Relaxed structures from a DFT study of the intrinsic stacking fault on (111) in a random zinc-blende InP0.5As0.5 alloy

They can include metastable forms and reference structures, such as a clean host or a free molecule. Learned potentials proposed many of the starting structures, and made any amorphous part.

The alloy (36 As, 72 In and 36 P atoms), relaxed in r2SCAN:
144
Lattice="12.7432 -7.3573 0 0 14.7146 0 -2.1239 1.2262 20.8284" pbc="T T T"
In 6.378 -1.197 0.444
In 10.629 -1.156 0.387
In 8.544 2.431 0.416
In 2.061 6.167 0.416
In 0.016 9.827 0.405
In 8.444 9.835 0.421
In 4.243 9.886 0.437
In 2.177 -1.245 0.479
In -0.013 2.428 0.514
In 4.251 2.385 0.498
In 6.356 6.104 0.468
In 10.621 6.053 0.489
P 6.329 -1.207 3.031
As 10.622 -1.226 3.034
P 4.253 9.859 3.013
P 2.139 -1.205 3.057
P 0.015 2.404 3.077
P 4.231 2.403 3.074
As 8.48 2.46 3.056
As 2.108 6.125 3.056
As 6.378 6.124 3.096
P 10.652 6.125 3.075
As 0.014 9.834 3.053
As 8.493 9.805 3.059
In 10.677 -3.708 3.904
In 6.335 -3.631 3.876
In 4.234 -0.014 3.94
In 8.442 -0.036 3.902
In 2.122 3.616 3.887
In 6.297 3.639 3.95
In 4.24 7.441 3.879
In 2.179 11.084 3.878
In 0.018 14.692 3.924
In 10.617 3.718 3.96
In 8.56 7.327 3.958
In -0.011 7.371 3.999
As 6.363 -3.667 6.513
As 10.648 -3.694 6.541
P 4.224 -0.001 6.521
As 8.489 0.028 6.533
As 2.123 3.651 6.523
P 6.377 3.669 6.51
P 10.601 3.691 6.522
P 8.54 7.335 6.527
As 4.247 7.361 6.509
As 2.116 11.055 6.509
P 0.004 14.704 6.505
P -0.018 7.369 6.565
In 8.483 4.896 7.333
In -0.056 12.285 7.336
In 4.242 -2.408 7.435
In 8.505 -2.448 7.417
In 2.11 1.168 7.411
In 6.305 1.253 7.36
In 10.651 1.277 7.405
In 0.02 4.95 7.445
In 4.292 4.872 7.364
In 10.65 8.527 7.405
In 2.084 8.574 7.398
In 6.431 8.552 7.363
P 10.661 -6.111 9.976
P 8.519 -2.457 9.974
P 4.254 -2.441 9.998
P 2.113 1.228 9.988
As 6.356 1.211 9.991
P 10.628 1.209 9.978
P -0.007 4.887 10.012
As 4.227 4.887 10.002
As 8.504 4.916 9.972
As 2.095 8.581 10.031
As 6.396 8.595 9.999
As 0.009 12.269 9.968
In 8.572 -4.878 10.813
In 6.393 -1.288 10.809
In 2.165 -1.192 10.823
In 10.62 -1.234 10.79
In 8.541 2.427 10.833
In 10.638 6.195 10.846
In 0.012 2.447 10.853
In 4.2 2.419 10.909
In 2.071 6.097 10.909
In 6.36 6.121 10.921
In -0.067 9.803 10.904
In 4.244 9.857 10.873
As 6.356 -1.229 13.44
As 10.648 -1.237 13.426
P 0.026 2.463 13.441
P 4.224 9.78 13.443
As 8.498 9.802 13.446
As 2.118 -1.209 13.453
P 4.22 2.488 13.479
As 8.5 2.481 13.47
P 2.132 6.111 13.475
P 6.324 6.116 13.482
As 10.633 6.134 13.478
P 0.005 9.808 13.471
In 10.673 -3.713 14.338
In 8.507 -0.003 14.324
In 4.243 0.069 14.319
In 2.107 3.681 14.332
In 6.323 3.696 14.348
In 8.433 7.31 14.296
In 0.053 7.377 14.28
In 4.227 7.351 14.3
In 2.13 11.003 14.285
In 6.306 11.003 14.305
In 0.004 0.07 14.373
In 10.677 3.659 14.392
P 10.66 -3.707 16.902
P 0.005 0.026 16.946
P 2.117 3.663 16.905
P 6.361 3.69 16.926
As 0.011 7.343 16.912
P 4.239 7.32 16.875
As 8.498 7.329 16.921
As 2.108 11.048 16.924
As 6.365 11.014 16.934
As 4.228 0.042 16.953
As 8.507 0.019 16.952
P 10.626 3.706 16.962
In 4.227 4.891 17.727
In 10.649 -6.118 17.773
In 8.566 -2.495 17.762
In 2.073 1.266 17.841
In 6.362 1.287 17.839
In 10.649 1.287 17.817
In 0.012 4.849 17.765
In 8.484 4.856 17.811
In 6.319 8.518 17.774
In 2.177 8.554 17.772
In -0.038 12.315 17.826
In 4.244 -2.43 17.855
P 4.231 -2.403 20.427
As 8.499 -2.437 20.399
P 2.129 1.209 20.422
P 6.366 1.237 20.411
P 10.61 1.276 20.383
As -0.001 4.886 20.412
As 4.244 4.865 20.374
P 8.512 4.874 20.394
As 10.631 8.548 20.419
As 2.117 8.617 20.407
As 6.37 8.561 20.409
P -0.001 12.288 20.408

The alloy (36 As, 72 In and 36 P atoms), relaxed in r2SCAN:
144
Lattice="12.7432 -7.3573 0 0 14.7146 0 0 -2.4524 20.8283" pbc="T T T"
In 10.619 -1.153 0.398
In 4.24 2.393 0.429
In 8.553 2.425 0.415
In 10.623 6.046 0.403
In 2.065 6.158 0.425
In 8.432 -4.868 0.485
In 12.734 -4.918 0.452
In 2.177 -1.262 0.468
In 6.386 -1.207 0.451
In 6.351 6.111 0.504
In 0.023 9.828 0.477
In 4.241 9.888 0.467
P 2.155 -1.275 3.044
P 6.359 -1.257 3.04
As 10.598 -1.209 3.043
As 10.627 6.111 3.045
P 4.249 9.847 3.049
P 8.438 -4.889 3.061
As 12.74 -4.92 3.081
As 4.244 2.435 3.066
As 8.518 2.454 3.057
As 2.123 6.152 3.068
P 6.373 6.16 3.061
P 0.035 9.825 3.067
In 6.344 -3.673 3.931
In 10.556 -3.705 3.9
In 0.069 -0.054 3.905
In 4.253 -0.07 3.891
In 8.42 -0.025 3.937
In 6.379 3.737 3.896
In 4.292 7.414 3.867
In 8.469 7.392 3.876
In 2.14 11.028 3.932
In 12.731 0.054 3.953
In 10.685 3.649 3.969
In 2.119 3.686 4.001
P 6.343 -3.672 6.514
As 10.611 -3.645 6.532
As 0.033 -0.025 6.542
As 4.247 -0.033 6.525
P 8.498 -0.005 6.5
P 12.721 0.019 6.517
As 6.378 3.672 6.522
P 10.664 3.653 6.535
As 4.238 7.381 6.502
As 8.493 7.365 6.513
P 2.126 11.03 6.51
P 2.11 3.688 6.567
In 10.602 1.216 7.337
In 2.065 8.609 7.334
In 10.634 -6.125 7.41
In 4.232 -2.511 7.419
In 8.426 -2.42 7.353
In 6.415 1.185 7.374
In 2.145 1.268 7.445
In 4.211 4.898 7.391
In 8.557 4.872 7.37
In 0.033 4.96 7.397
In 6.368 8.632 7.422
In 0.029 12.202 7.416
P 10.644 -6.132 9.97
As 8.477 -2.462 9.985
P 4.235 -2.448 9.994
P 2.116 1.211 10.013
As 6.348 1.209 10.01
As 10.624 1.239 9.976
P 0.008 4.893 9.972
As 4.218 4.906 10.026
As 8.518 4.92 10.005
As 2.129 8.596 9.966
P 6.378 8.599 9.988
P 0.039 12.284 9.985
In 8.517 -4.962 10.803
In 10.663 -1.252 10.832
In 0 2.45 10.787
In 10.694 6.162 10.815
In 4.289 9.843 10.82
In 6.323 -1.26 10.913
In 2.135 -1.229 10.859
In 4.192 2.422 10.911
In 8.482 2.444 10.925
In 2.057 6.129 10.897
In 6.365 6.184 10.87
In 0.014 9.875 10.852
As 8.487 -4.91 13.436
P 2.151 -1.218 13.446
As 0.032 2.441 13.424
P 6.347 6.1 13.441
As 10.621 6.117 13.447
As 4.247 9.819 13.449
P 6.347 -1.198 13.482
As 10.627 -1.203 13.469
P 4.255 2.431 13.477
P 8.448 2.434 13.485
P 2.134 6.129 13.463
As 0.012 9.809 13.484
In 10.636 -3.685 14.33
In 6.372 -3.618 14.318
In 0.051 -0.035 14.334
In 4.237 -0.001 14.333
In 8.449 0.013 14.347
In 10.555 3.628 14.308
In 2.177 3.702 14.279
In 6.351 3.672 14.299
In 4.255 7.321 14.291
In 8.43 7.323 14.299
In 0.061 7.33 14.388
In 2.134 11.098 14.368
P 0.031 -0.023 16.895
P 4.248 -0.016 16.906
P 8.487 0.01 16.923
P 6.36 3.647 16.875
As 2.132 3.681 16.911
As 10.613 3.65 16.935
As 8.484 7.339 16.928
As 4.232 7.368 16.932
P 2.134 11.052 16.939
As 10.636 -3.657 16.959
As 6.354 -3.645 16.952
P 0.012 7.377 16.957
In 2.134 1.18 17.729
In 6.359 1.221 17.728
In 10.677 -6.172 17.766
In 4.199 -2.421 17.836
In 8.485 -2.393 17.836
In 10.617 1.164 17.805
In 4.302 4.876 17.785
In 8.432 4.852 17.784
In 0.03 4.971 17.844
In 2.083 8.628 17.834
In 0.037 12.274 17.75
In 6.368 8.601 17.866
As 10.598 -6.113 20.405
P 4.258 -2.483 20.416
P 8.485 -2.443 20.406
P 12.734 -2.396 20.417
As 2.119 1.222 20.365
As 6.383 1.201 20.375
P 10.652 1.169 20.386
As 4.241 4.941 20.423
As 8.477 4.902 20.422
P 2.119 8.591 20.419
P 6.352 8.624 20.441
As 0.026 12.226 20.389

The alloy (36 As, 72 In and 36 P atoms), relaxed in r2SCAN:
144
Lattice="12.7432 -7.3573 0 0 14.7146 0 2.1239 1.2262 20.8284" pbc="T T T"
In 12.761 2.477 0.401
In 10.624 6.051 0.407
In 2.076 6.164 0.411
In 4.235 9.879 0.405
In 12.733 -4.928 0.456
In 6.385 -1.195 0.45
In 10.615 -1.153 0.457
In 4.25 2.381 0.487
In 8.546 2.422 0.48
In 6.335 6.11 0.464
In 8.441 9.846 0.462
In 2.178 13.46 0.493
P 6.38 -1.194 3.038
P 10.575 -1.201 3.04
As 12.726 2.466 3.046
P 8.494 9.851 3.031
As 12.748 -4.916 3.085
P 4.268 2.398 3.058
P 8.489 2.414 3.06
As 2.114 6.122 3.051
As 6.361 6.115 3.092
As 10.634 6.12 3.051
As 4.255 9.839 3.053
P 2.167 13.492 3.078
In 10.582 -3.63 3.871
In 4.271 -0.017 3.935
In 8.476 -0.005 3.929
In 12.685 -0.027 3.908
In 2.193 3.64 3.914
In 6.374 3.602 3.891
In 10.55 3.649 3.949
In 8.505 7.429 3.882
In 6.42 11.095 3.871
In 12.806 7.317 3.957
In 4.23 7.373 3.992
In 2.119 11.082 3.958
As 10.611 -3.667 6.509
P 4.254 -0.009 6.512
P 8.469 0.002 6.514
As 12.737 0.033 6.538
As 6.372 3.645 6.526
As 2.159 3.66 6.548
P 10.625 3.672 6.508
P 12.787 7.33 6.527
As 8.503 7.358 6.511
P 2.104 11.051 6.52
As 6.363 11.06 6.504
P 4.229 7.37 6.561
In 12.73 4.895 7.338
In 4.19 12.285 7.338
In 8.491 -2.405 7.429
In 12.754 -2.447 7.412
In 2.153 1.166 7.409
In 6.359 1.167 7.418
In 10.549 1.255 7.356
In 8.539 4.869 7.366
In 4.272 4.952 7.445
In 2.157 8.638 7.405
In 6.334 8.576 7.387
In 10.683 8.553 7.365
P 12.763 -2.458 9.971
P 8.499 -2.441 9.993
P 2.161 1.244 9.98
P 6.358 1.228 9.993
As 10.599 1.212 9.988
P 4.238 4.889 10.012
As 8.47 4.886 10.005
As 12.748 4.915 9.976
P 2.13 8.567 9.977
As 6.34 8.581 10.024
As 10.641 8.596 10.001
As 4.252 12.271 9.97
In 12.817 -4.878 10.815
In 10.638 -1.287 10.806
In 6.412 -1.193 10.822
In 12.785 2.425 10.832
In 2.121 6.124 10.786
In 4.256 2.449 10.854
In 8.445 2.418 10.911
In 6.316 6.099 10.91
In 10.604 6.12 10.921
In 4.18 9.804 10.901
In 8.488 9.857 10.87
In 2.138 13.551 10.853
As 12.749 -4.915 13.448
As 10.609 -1.228 13.438
P 4.276 2.467 13.443
As 2.154 6.121 13.423
P 8.475 9.778 13.441
As 6.376 -1.209 13.45
P 8.471 2.486 13.48
As 12.752 2.48 13.469
P 6.381 6.113 13.476
P 10.576 6.114 13.481
P 4.259 9.811 13.468
As 2.14 13.49 13.485
In 10.557 -3.711 14.3
In 12.758 -0.002 14.327
In 8.498 0.068 14.326
In 2.177 3.648 14.34
In 6.361 3.681 14.333
In 10.572 3.694 14.346
In 8.48 7.348 14.298
In 12.682 7.309 14.305
In 4.299 7.379 14.276
In 6.383 11.005 14.285
In 4.26 0.07 14.362
In 2.185 11.011 14.395
As 10.613 -3.695 16.929
P 4.259 0.025 16.931
P 2.158 3.657 16.905
P 6.372 3.661 16.908
P 10.605 3.684 16.922
As 4.246 7.347 16.907
P 8.488 7.314 16.874
As 12.738 7.327 16.931
As 6.358 11.052 16.923
As 8.481 0.043 16.961
As 12.752 0.023 16.955
P 2.128 11.054 16.966
In 4.264 4.851 17.75
In 8.482 4.887 17.74
In 6.421 8.55 17.748
In 12.804 -2.486 17.771
In 2.16 1.236 17.75
In 6.321 1.262 17.844
In 12.724 4.844 17.807
In 10.557 8.529 17.777
In 2.146 8.64 17.843
In 4.205 12.317 17.815
In 8.497 -2.43 17.861
In 10.614 1.29 17.856
P 8.481 -2.403 20.434
As 12.732 -2.422 20.411
As 2.153 1.185 20.39
P 6.377 1.2 20.427
P 10.619 1.242 20.431
As 4.257 4.89 20.391
As 8.507 4.861 20.393
P 12.746 4.852 20.387
P 2.106 8.624 20.416
As 6.36 8.616 20.377
As 10.6 8.577 20.412
P 4.242 12.291 20.395

The alloy (36 As, 72 In and 36 P atoms), relaxed in r2SCAN:
144
Lattice="12.7432 -7.3573 0 0 14.7146 0 0 -2.4524 20.8279" pbc="T T T"
In 10.633 -6.125 0.411
In 4.219 -2.455 0.446
In 6.368 1.16 0.44
In 10.608 1.219 0.416
In 4.263 4.903 0.426
In 8.56 4.853 0.404
In 0.013 4.978 0.406
In 2.07 8.634 0.394
In 8.433 -2.411 0.458
In 2.173 1.201 0.495
In 12.741 4.837 0.455
In 6.369 8.661 0.49
As 10.624 -6.128 3.042
P 4.244 -2.447 3.033
P 8.435 -2.446 3.045
P 6.355 1.172 3.016
As 0.008 4.902 3.047
As 8.52 4.889 3.041
As 2.128 8.629 3.041
P 0.028 12.263 3.04
P 2.147 1.203 3.063
As 10.604 1.229 3.062
As 4.25 4.878 3.06
P 6.372 8.64 3.057
In 6.337 -3.657 3.932
In 10.553 -3.636 3.887
In 0.047 -0.024 3.883
In 4.251 -0.021 3.869
In 8.438 -0.028 3.916
In 6.391 3.585 3.878
In 4.297 7.387 3.883
In 8.446 7.386 3.891
In 2.138 11.108 3.942
In 2.117 3.609 3.972
In 10.692 3.714 3.966
In 0.012 7.361 3.971
P 6.34 -3.669 6.521
As 10.612 -3.635 6.529
As 0.026 -0.015 6.531
As 4.251 -0.024 6.515
P 8.502 -0.004 6.49
P 12.731 0.009 6.535
As 6.383 3.644 6.514
P 2.104 3.671 6.549
P 10.668 3.666 6.537
As 4.236 7.37 6.519
As 8.482 7.361 6.53
P 2.125 11.046 6.524
In 10.608 1.22 7.323
In 2.069 8.617 7.335
In 10.627 -6.119 7.405
In 4.234 -2.499 7.421
In 8.427 -2.416 7.352
In 6.421 1.172 7.39
In 2.143 1.262 7.446
In 4.212 4.875 7.374
In 8.551 4.864 7.372
In 0.039 4.95 7.405
In 6.361 8.633 7.43
In 0.027 12.217 7.422
P 10.641 -6.131 9.967
As 8.477 -2.463 9.984
P 4.236 -2.445 9.997
P 2.114 1.207 10.012
As 6.351 1.199 10.022
As 10.626 1.239 9.965
P 0.012 4.885 9.976
As 4.219 4.896 10.013
As 8.514 4.914 10.007
As 2.131 8.597 9.969
P 6.374 8.598 9.994
P 0.036 12.288 9.989
In 8.515 -4.962 10.802
In 10.666 -1.251 10.822
In 0 2.444 10.791
In 10.688 6.164 10.814
In 4.288 9.847 10.824
In 0.014 9.876 10.849
In 6.326 -1.267 10.924
In 2.134 -1.229 10.862
In 4.192 2.417 10.908
In 8.486 2.44 10.928
In 2.063 6.126 10.894
In 6.36 6.179 10.867
As 8.482 -4.904 13.435
P 2.149 -1.211 13.447
As 0.031 2.444 13.428
P 6.345 6.102 13.438
As 10.619 6.125 13.448
P 6.349 -1.196 13.491
As 10.629 -1.196 13.459
P 4.255 2.433 13.474
P 8.452 2.436 13.488
P 2.136 6.131 13.462
As 0.013 9.815 13.482
As 4.247 9.827 13.454
In 10.632 -3.677 14.32
In 6.37 -3.614 14.334
In 0.049 -0.032 14.341
In 4.236 0.001 14.331
In 8.454 0.014 14.35
In 10.558 3.635 14.309
In 2.179 3.703 14.281
In 6.352 3.672 14.295
In 4.255 7.325 14.289
In 8.426 7.329 14.298
In 0.062 7.335 14.383
In 2.132 11.106 14.367
As 10.629 -3.653 16.948
P 0.028 -0.023 16.906
P 4.248 -0.021 16.903
P 8.495 0.001 16.927
P 6.362 3.636 16.87
As 2.135 3.671 16.913
As 10.617 3.652 16.936
As 8.481 7.342 16.928
As 4.23 7.366 16.929
P 2.131 11.058 16.938
As 6.351 -3.645 16.97
P 0.01 7.374 16.953
In 2.138 1.171 17.735
In 6.363 1.205 17.717
In 10.674 -6.16 17.758
In 4.193 -2.417 17.843
In 8.486 -2.398 17.848
In 10.618 1.168 17.802
In 4.307 4.872 17.771
In 8.432 4.852 17.768
In 0.027 4.963 17.825
In 2.078 8.634 17.814
In 0.036 12.275 17.76
In 6.364 8.597 17.867
As 10.6 -6.09 20.389
P 4.246 -2.475 20.419
P 8.495 -2.445 20.416
P 12.728 -2.408 20.387
As 2.125 1.208 20.368
As 6.39 1.185 20.355
P 10.65 1.182 20.377
As 4.249 4.939 20.4
As 8.47 4.9 20.395
P 2.118 8.607 20.387
P 6.343 8.621 20.435
As 0.033 12.229 20.396

The alloy (36 As, 72 In and 36 P atoms), relaxed in r2SCAN:
144
Lattice="12.7432 -7.3573 0 0 14.7146 0 2.1239 1.2262 20.8281" pbc="T T T"
In 8.44 -2.405 0.438
In 12.752 -2.381 0.39
In 10.6 1.218 0.413
In 8.554 4.848 0.397
In 4.269 4.913 0.428
In 2.081 8.631 0.385
In 10.637 8.586 0.42
In 2.175 1.188 0.506
In 6.364 1.157 0.457
In 12.738 4.842 0.463
In 6.36 8.648 0.492
In 4.215 12.27 0.451
As 12.743 -2.456 3.024
P 8.448 -2.433 3.02
P 6.35 1.169 3.04
As 8.509 4.883 3.032
P 12.766 4.913 3.05
As 2.149 8.621 3.031
P 4.237 12.286 3.036
P 2.151 1.187 3.077
As 10.589 1.222 3.058
As 4.263 4.897 3.062
P 6.357 8.619 3.06
As 10.631 8.582 3.054
In 10.55 -3.631 3.878
In 4.254 -0.014 3.933
In 8.43 -0.034 3.947
In 12.761 0.01 3.926
In 2.123 3.615 3.911
In 6.385 3.585 3.893
In 10.68 3.708 3.947
In 12.793 7.334 3.931
In 8.443 7.378 3.879
In 2.136 11.097 3.924
In 6.35 11.06 3.856
In 4.289 7.384 3.963
As 10.605 -3.665 6.521
P 4.248 -0.007 6.518
P 8.463 0 6.531
As 6.378 3.64 6.533
P 10.65 3.685 6.513
As 8.49 7.342 6.515
P 12.784 7.335 6.512
P 4.239 7.369 6.542
P 2.113 11.057 6.502
As 6.352 11.052 6.499
As 12.755 0.038 6.557
As 2.142 3.658 6.551
In 10.556 1.26 7.342
In 12.749 4.905 7.343
In 4.19 12.288 7.341
In 8.479 -2.411 7.431
In 12.747 -2.445 7.425
In 2.145 1.166 7.409
In 6.353 1.165 7.429
In 4.269 4.95 7.428
In 8.549 4.86 7.372
In 10.674 8.548 7.354
In 2.176 8.647 7.402
In 6.332 8.572 7.395
P 12.763 -2.454 9.982
P 8.496 -2.442 9.995
P 2.159 1.247 9.98
P 6.358 1.229 10.002
As 10.602 1.215 9.978
P 4.238 4.89 10
As 8.477 4.882 10.01
As 12.759 4.921 9.978
P 2.141 8.572 9.974
As 6.342 8.581 10.028
As 10.64 8.594 9.994
As 4.254 12.272 9.974
In 12.813 -4.878 10.815
In 10.634 -1.282 10.804
In 6.411 -1.193 10.828
In 12.79 2.426 10.822
In 2.125 6.127 10.786
In 8.45 2.415 10.916
In 4.254 2.452 10.852
In 6.317 6.095 10.903
In 10.61 6.122 10.922
In 4.185 9.806 10.908
In 8.49 9.856 10.871
In 2.144 13.557 10.86
As 12.741 -4.916 13.449
As 10.602 -1.228 13.437
P 4.27 2.465 13.441
As 2.153 6.12 13.423
P 8.468 9.776 13.441
As 6.368 -1.213 13.456
P 8.471 2.48 13.485
As 12.751 2.478 13.459
P 6.378 6.109 13.47
P 10.575 6.112 13.482
P 4.258 9.806 13.473
As 2.136 13.492 13.49
In 10.549 -3.71 14.299
In 12.755 -0.002 14.321
In 8.492 0.063 14.333
In 2.173 3.645 14.339
In 6.357 3.678 14.326
In 10.576 3.692 14.346
In 8.476 7.346 14.294
In 12.678 7.311 14.311
In 4.3 7.375 14.282
In 6.379 11.002 14.292
In 4.256 0.07 14.369
In 2.183 11.011 14.387
As 10.604 -3.69 16.928
P 4.258 0.028 16.94
As 12.754 0.029 16.949
P 2.158 3.66 16.904
P 6.373 3.66 16.899
P 10.621 3.686 16.923
As 4.258 7.347 16.915
P 8.491 7.315 16.869
As 12.741 7.334 16.939
As 6.355 11.051 16.931
As 8.476 0.035 16.97
P 2.134 11.057 16.956
In 4.267 4.849 17.745
In 8.487 4.883 17.717
In 12.799 -2.482 17.751
In 2.162 1.243 17.759
In 6.321 1.266 17.842
In 10.609 1.287 17.842
In 12.743 4.851 17.805
In 10.557 8.535 17.772
In 2.153 8.645 17.826
In 6.432 8.552 17.756
In 4.202 12.317 17.817
In 8.488 -2.437 17.877
P 8.464 -2.418 20.447
As 12.723 -2.42 20.38
As 2.158 1.193 20.395
P 6.372 1.207 20.417
P 10.612 1.24 20.409
As 4.255 4.879 20.381
As 8.509 4.856 20.356
P 12.773 4.862 20.38
P 2.109 8.631 20.388
As 6.373 8.615 20.381
As 10.594 8.578 20.401
P 4.239 12.288 20.392

The alloy (36 As, 72 In and 36 P atoms), relaxed in r2SCAN:
144
Lattice="12.7432 -7.3573 0 0 14.7146 0 -2.1239 1.2262 20.8284" pbc="T T T"
In 10.634 -6.131 0.431
In 8.443 -2.411 0.432
In 10.614 1.22 0.405
In 4.273 4.901 0.421
In 8.552 4.854 0.423
In 0.008 4.982 0.398
In 2.071 8.626 0.378
In 4.222 12.272 0.431
In 2.172 1.185 0.505
In 6.358 1.164 0.462
In 6.377 8.65 0.492
In -0.012 12.203 0.458
P 4.249 -2.424 3.013
P 8.452 -2.443 3.01
P 6.339 1.179 3.046
As 10.614 1.225 3.048
As -0.004 4.914 3.038
As 2.124 8.612 3.022
P 0.013 12.276 3.042
As 10.624 -6.132 3.068
P 2.144 1.179 3.076
As 4.266 4.877 3.052
As 8.509 4.896 3.065
P 6.384 8.624 3.06
In 6.348 -3.649 3.86
In 10.552 -3.632 3.892
In 0.041 -0.022 3.94
In 4.245 -0.022 3.936
In 8.443 -0.029 3.882
In 2.115 3.609 3.901
In 6.388 3.59 3.931
In 4.293 7.386 3.877
In 2.142 11.104 3.866
In 10.683 3.702 3.956
In 0.011 7.363 3.993
In 8.453 7.387 3.953
As 6.366 -3.67 6.508
As 10.626 -3.678 6.535
P 4.226 -0.001 6.524
As 8.497 0.03 6.525
As 2.119 3.646 6.539
P 6.392 3.658 6.501
P 10.618 3.691 6.525
As 4.259 7.344 6.514
P 8.515 7.342 6.526
As 2.112 11.059 6.506
P 0.003 14.704 6.523
P -0.011 7.367 6.564
In 8.49 4.897 7.32
In 4.244 -2.41 7.426
In 8.494 -2.438 7.433
In 2.111 1.164 7.422
In 6.313 1.247 7.357
In 10.658 1.277 7.404
In 0.011 4.949 7.441
In 4.302 4.855 7.363
In 10.635 8.535 7.385
In 2.093 8.572 7.384
In 6.421 8.557 7.385
In -0.051 12.287 7.356
P 10.653 -6.106 9.962
P 8.512 -2.451 9.987
P 4.252 -2.441 9.991
P 2.113 1.228 9.997
As 6.356 1.212 9.988
P 10.629 1.209 9.976
P -0.014 4.888 10.009
As 4.229 4.881 10.003
As 8.506 4.919 9.962
As 2.096 8.58 10.021
As 6.39 8.599 10.016
As 0.008 12.272 9.985
In 8.57 -4.875 10.816
In 6.385 -1.284 10.814
In 2.168 -1.192 10.829
In 10.618 -1.231 10.795
In 0.006 2.447 10.85
In 8.542 2.43 10.825
In 10.633 6.204 10.845
In 4.202 2.416 10.914
In 2.071 6.095 10.9
In 6.362 6.118 10.921
In -0.064 9.801 10.902
In 4.236 9.86 10.878
As 6.357 -1.229 13.444
As 10.652 -1.237 13.431
P 0.026 2.463 13.438
P 4.223 9.778 13.446
As 8.5 9.799 13.45
As 2.126 -1.212 13.458
P 4.226 2.481 13.484
As 8.507 2.479 13.461
P 2.135 6.109 13.467
P 6.33 6.111 13.482
As 10.634 6.136 13.478
P 0.012 9.805 13.469
In 10.673 -3.713 14.339
In 8.508 -0.002 14.324
In 4.247 0.065 14.336
In 2.112 3.679 14.325
In 6.331 3.691 14.346
In 4.231 7.346 14.294
In 8.435 7.309 14.308
In 0.059 7.375 14.283
In 2.131 11.002 14.294
In 6.306 11.002 14.301
In 0.009 0.069 14.366
In 10.682 3.657 14.384
P 10.651 -3.698 16.903
P 0.005 0.028 16.938
P 2.121 3.664 16.899
P 6.37 3.684 16.923
As 0.012 7.348 16.915
P 4.24 7.316 16.87
As 8.491 7.333 16.935
As 2.1 11.05 16.932
As 6.356 11.021 16.93
As 4.225 0.037 16.972
As 8.498 0.027 16.951
P 10.625 3.702 16.954
In 0.015 4.85 17.748
In 4.239 4.884 17.716
In 10.653 -6.113 17.758
In 8.551 -2.484 17.754
In 2.068 1.269 17.837
In 10.644 1.286 17.812
In 8.489 4.852 17.807
In 6.309 8.531 17.77
In 2.184 8.553 17.768
In -0.051 12.318 17.819
In 4.237 -2.439 17.868
In 6.356 1.288 17.852
P 4.22 -2.42 20.436
As 8.482 -2.424 20.383
P 2.124 1.213 20.411
P 6.365 1.243 20.421
P 10.604 1.269 20.37
As 0.003 4.879 20.384
As 4.271 4.858 20.355
P 8.519 4.866 20.383
As 2.131 8.615 20.396
As 6.353 8.573 20.399
As 10.649 8.554 20.395
P -0.01 12.289 20.394
